Relaxed point defects in LaNi2 (Fd-3m)

Each is one defect in a periodic cell, named by the atoms that it adds and removes. Nearby atoms may have rearranged, and its site needn't be the most stable one. Unless it was free, the lattice is the bulk crystal's, which may come from another functional.

One interstitial C atom (CLa8Ni16), relaxed in r2SCAN with the lattice free:
25
Lattice="-7.3828 0.1581 -0.1579 -7.5475 7.5407 -0.3192 -7.5476 0.3193 -7.5405" pbc="T T T"
Ni -18.84 7.932 -7.905
Ni -13.262 5.968 -7.746
Ni -14.971 4.135 -7.641
Ni -9.461 2.103 -7.482
La -17.806 5.095 -6.884
La -14.007 1.299 -6.678
Ni -16.948 7.852 -6.01
Ni -15.076 5.967 -5.93
Ni -11.292 2.207 -5.771
Ni -13.179 4.077 -5.85
La -12.347 6.86 -5.018
La -8.564 3.081 -4.832
Ni -16.946 6.075 -4.233
Ni -11.401 4.077 -4.074
Ni -15.076 7.773 -4.124
Ni -5.714 2.048 -3.806
La -14.053 4.936 -3.093
La -10.259 1.186 -2.934
Ni -9.719 4.235 -2.393
Ni -11.401 5.916 -2.235
Ni -13.179 7.692 -2.235
Ni -7.424 1.943 -1.973
C -8.674 3.192 -1.349
La -8.564 6.674 -1.238
La -4.773 2.921 -1.079
